Relaxed structures: P42/mnm MoO2(100) on F-43m BAs(110)

6 cells of MoO2(100) on 5 of BAs(110), with [001] along [1-11]; the film is strained by +2.0% and −0.7% in the plane and −1.1% along its normal. The learned potential PET-MAD placed the film on the substrate, for up to three pairs of terminations. DFT then relaxed up to 6 Å on each side of the interface, with the rest of the substrate held and the rest of the film rigid, and the same atoms of each slab alone.

The interface (70 As, 70 B, 30 Mo and 60 O atoms), relaxed in r2SCAN+rVV10:
230
Lattice="-6.7606 4.7805 0 -3.3803 -9.5609 0 0 0 50.4" pbc="T T F"
As -3.384 -8.444 7.482
As -6.764 -3.664 7.482
As -3.384 -3.664 7.482
As -6.764 1.116 7.482
As -3.384 1.116 7.482
B -5.073 -7.442 8.009
B -8.454 -2.662 8.009
B -5.073 -2.662 8.009
B -1.693 -2.662 8.009
B -5.073 2.119 8.009
As -8.451 -5.95 9.324
As -5.071 -5.95 9.324
B -6.762 -4.785 9.308
B -3.381 -4.785 9.308
As -8.451 -1.169 9.324
As -5.071 -1.169 9.324
As -1.69 -1.169 9.324
B -6.762 -0.005 9.308
B -3.381 -0.005 9.308
B -0.001 -0.005 9.308
As -3.378 -8.373 11.01
B -5.068 -7.178 11.027
As -6.758 -3.592 11.01
As -3.378 -3.592 11.01
B -8.448 -2.397 11.027
B -5.068 -2.397 11.027
B -1.688 -2.397 11.027
As -6.758 1.188 11.01
As -3.378 1.188 11.01
B -5.068 2.383 11.027
As -5.07 -5.976 12.702
B -6.761 -4.781 12.702
B -3.38 -4.781 12.702
As -8.451 -1.195 12.702
As -5.07 -1.195 12.702
As -1.69 -1.195 12.702
B -6.761 0 12.702
B -3.38 0 12.702
B 0 0 12.702
As -5.07 3.585 12.702
As -3.38 -8.366 14.392
B -5.07 -7.171 14.392
As -6.761 -3.585 14.392
As -3.38 -3.585 14.392
B -8.451 -2.39 14.392
B -5.07 -2.39 14.392
B -1.69 -2.39 14.392
As -6.761 1.195 14.392
As -3.38 1.195 14.392
B -5.07 2.39 14.392
As -5.07 -5.976 16.082
B -6.761 -4.781 16.082
B -3.38 -4.781 16.082
As -8.451 -1.195 16.082
As -5.07 -1.195 16.082
As -1.69 -1.195 16.082
B -6.761 0 16.082
B -3.38 0 16.082
B 0 0 16.082
As -5.07 3.585 16.082
As -3.38 -8.366 17.773
B -5.07 -7.171 17.773
As -6.761 -3.585 17.773
As -3.38 -3.585 17.773
B -8.451 -2.39 17.773
B -5.07 -2.39 17.773
B -1.69 -2.39 17.773
As -6.761 1.195 17.773
As -3.38 1.195 17.773
B -5.07 2.39 17.773
As -5.07 -5.976 19.463
B -6.761 -4.781 19.463
B -3.38 -4.781 19.463
As -8.451 -1.195 19.463
As -5.07 -1.195 19.463
As -1.69 -1.195 19.463
B -6.761 0 19.463
B -3.38 0 19.463
B 0 0 19.463
As -5.07 3.585 19.463
As -3.38 -8.366 21.153
B -5.07 -7.171 21.153
As -6.761 -3.585 21.153
As -3.38 -3.585 21.153
B -8.451 -2.39 21.153
B -5.07 -2.39 21.153
B -1.69 -2.39 21.153
As -6.761 1.195 21.153
As -3.38 1.195 21.153
B -5.07 2.39 21.153
As -5.07 -5.976 22.843
B -6.761 -4.781 22.843
B -3.38 -4.781 22.843
As -8.451 -1.195 22.843
As -5.07 -1.195 22.843
As -1.69 -1.195 22.843
B -6.761 0 22.843
B -3.38 0 22.843
B 0 0 22.843
As -5.07 3.585 22.843
As -3.38 -8.366 24.533
B -5.07 -7.171 24.533
As -6.761 -3.585 24.533
As -3.38 -3.585 24.533
B -8.451 -2.39 24.533
B -5.07 -2.39 24.533
B -1.69 -2.39 24.533
As -6.761 1.195 24.533
As -3.38 1.195 24.533
B -5.07 2.39 24.533
As -8.45 -5.967 26.199
As -5.08 -5.98 26.223
B -6.749 -4.778 26.222
B -3.4 -4.786 26.2
As -8.45 -1.181 26.213
As -5.062 -1.172 26.231
As -1.691 -1.22 26.224
B -3.368 -0.001 26.226
B -0.019 -0.011 26.203
B -6.744 0.013 26.256
B -8.47 -2.477 27.84
As -3.437 -8.362 27.864
B -5.104 -7.14 27.932
As -6.724 -3.563 27.907
As -3.408 -3.582 27.857
B -5.064 -2.355 27.919
B -1.706 -2.419 27.919
As -3.362 1.179 27.915
B -5.024 2.392 27.88
As -6.74 1.216 27.998
As -8.367 -5.776 29.376
As -8.486 -1.173 29.362
B -3.429 -4.812 29.504
B -0.068 -0.074 29.471
B -6.768 -0.139 29.597
As -5.078 -6.067 29.728
As -1.669 -1.361 29.66
As -4.998 -1.199 29.709
B -3.25 0.029 29.684
B -6.5 -4.491 29.798
O -3.28 -4.065 30.728
O -3.405 -9.01 30.78
O -3.089 0.835 30.833
O -6.296 -3.629 30.865
O -5.243 2.777 30.899
O -8.548 -1.747 31.081
Mo -6.644 -1.472 31.938
Mo -4.462 -3.007 31.973
Mo -3.555 2.427 32.023
Mo -4.864 -8.487 32.124
Mo -1.969 -4.675 32.126
Mo -6.052 4.124 32.227
O -2.618 -2.871 32.891
O -4.855 -1.319 32.925
O -7.611 -5.368 32.956
O -6.987 0.229 32.997
O -3.126 -8.509 33.156
O -5.35 -6.925 33.156
O -5.102 -4.105 33.31
O -4.493 1.442 33.322
O -2.807 -5.692 33.406
O -7.363 -2.54 33.388
O -2.28 -0.131 33.366
O -6.876 2.991 33.373
Mo -6.792 -4.211 34.441
Mo -1.85 -1.815 34.444
Mo -4.028 -0.207 34.423
Mo -4.601 -5.74 34.524
Mo -9.095 -2.565 34.498
Mo -6.174 1.311 34.468
O -6.313 -5.832 35.547
O -8.548 -4.245 35.504
O -1.243 -3.462 35.466
O -3.527 -1.883 35.512
O -5.76 -0.301 35.525
O -4.054 -7.391 35.566
O -3.756 -4.643 35.841
O -6.021 -3.076 35.822
O -8.28 -1.468 35.847
O -0.997 -0.684 35.805
O -3.226 0.923 35.808
O -5.474 2.511 35.805
Mo -2.047 -4.604 36.89
Mo -4.3 -3.01 36.89
Mo -6.554 -1.417 36.89
Mo -1.483 0.973 36.89
Mo -3.737 2.567 36.89
Mo -5.99 4.16 36.89
O -3.153 -8.549 37.991
O -5.407 -6.956 37.991
O -7.66 -5.362 37.991
O -2.59 -2.972 37.991
O -4.843 -1.378 37.991
O -7.097 0.215 37.991
O -2.865 -5.751 38.27
O -5.119 -4.157 38.27
O -7.372 -2.564 38.27
O -2.302 -0.174 38.27
O -4.555 1.42 38.27
O -6.809 3.013 38.27
Mo -4.595 -5.814 39.288
Mo -6.849 -4.22 39.288
Mo -9.102 -2.627 39.288
Mo -1.778 -1.83 39.288
Mo -4.032 -0.237 39.288
Mo -6.286 1.357 39.288
O -4.055 -7.434 40.46
O -6.309 -5.841 40.46
O -8.562 -4.247 40.46
O -1.238 -3.451 40.46
O -3.492 -1.857 40.46
O -5.745 -0.264 40.46
O -3.815 -4.701 40.804
O -6.069 -3.107 40.804
O -8.322 -1.514 40.804
O -0.998 -0.717 40.804
O -3.252 0.876 40.804
O -5.505 2.47 40.804
Mo -2.037 -4.582 41.696
Mo -4.291 -2.988 41.696
Mo -6.544 -1.395 41.696
Mo -1.474 0.995 41.696
Mo -3.727 2.589 41.696
Mo -5.981 4.182 41.696
O -3.649 -9.253 43.014
O -5.902 -7.66 43.014
O -8.156 -6.066 43.014
O -3.086 -3.676 43.014
O -5.339 -2.083 43.014
O -7.593 -0.489 43.014

The strained slab of P42/mnm MoO2(100) alone (30 Mo and 60 O atoms), relaxed in r2SCAN+rVV10:
90
Lattice="-6.7606 4.7805 0 -3.3803 -9.5609 0 0 0 25.6" pbc="T T F"
O -3.376 -4.101 6.701
O -5.63 -2.508 6.701
O -7.883 -0.915 6.7
O -0.559 -0.117 6.701
O -2.813 1.476 6.7
O -5.066 3.069 6.701
Mo -2.033 -4.594 8
Mo -4.287 -3 8
Mo -6.54 -1.407 8
Mo -1.47 0.984 8
Mo -3.723 2.577 8
Mo -5.977 4.17 8
O -3.006 -8.36 8.729
O -5.259 -6.766 8.729
O -7.512 -5.173 8.729
O -2.442 -2.783 8.729
O -4.696 -1.189 8.73
O -6.949 0.405 8.729
O -2.788 -5.665 9.27
O -5.042 -4.071 9.27
O -7.296 -2.478 9.27
O -2.225 -0.087 9.27
O -4.478 1.506 9.27
O -6.732 3.1 9.27
Mo -4.559 -5.781 10.382
Mo -6.812 -4.187 10.381
Mo -9.066 -2.594 10.381
Mo -1.742 -1.797 10.381
Mo -3.995 -0.204 10.382
Mo -6.249 1.39 10.382
O -4.072 -7.473 11.38
O -6.325 -5.88 11.38
O -8.579 -4.286 11.38
O -1.255 -3.49 11.38
O -3.508 -1.896 11.38
O -5.762 -0.303 11.38
O -3.788 -4.686 11.734
O -6.042 -3.092 11.734
O -8.296 -1.499 11.734
O -0.971 -0.702 11.734
O -3.225 0.892 11.734
O -5.479 2.485 11.734
Mo -2.034 -4.604 12.797
Mo -4.287 -3.011 12.797
Mo -6.541 -1.417 12.797
Mo -1.47 0.973 12.797
Mo -3.724 2.566 12.797
Mo -5.977 4.16 12.797
O -3.14 -8.549 13.898
O -5.394 -6.956 13.898
O -7.647 -5.362 13.898
O -2.577 -2.972 13.898
O -4.83 -1.379 13.898
O -7.084 0.215 13.898
O -2.852 -5.751 14.177
O -5.106 -4.158 14.177
O -7.359 -2.564 14.177
O -2.289 -0.174 14.177
O -4.542 1.42 14.177
O -6.796 3.013 14.177
Mo -4.582 -5.814 15.195
Mo -6.836 -4.221 15.195
Mo -9.089 -2.627 15.195
Mo -1.766 -1.83 15.195
Mo -4.019 -0.237 15.195
Mo -6.273 1.356 15.195
O -4.042 -7.435 16.367
O -6.296 -5.841 16.367
O -8.549 -4.248 16.367
O -1.225 -3.451 16.367
O -3.479 -1.858 16.367
O -5.732 -0.264 16.367
O -3.802 -4.701 16.71
O -6.056 -3.108 16.71
O -8.309 -1.514 16.71
O -0.985 -0.718 16.71
O -3.239 0.876 16.71
O -5.492 2.469 16.71
Mo -2.024 -4.582 17.603
Mo -4.278 -2.989 17.603
Mo -6.531 -1.395 17.603
Mo -1.461 0.995 17.603
Mo -3.714 2.588 17.603
Mo -5.968 4.182 17.603
O -3.636 -9.254 18.921
O -5.889 -7.66 18.921
O -8.143 -6.067 18.921
O -3.073 -3.677 18.921
O -5.326 -2.083 18.921
O -7.58 -0.49 18.921
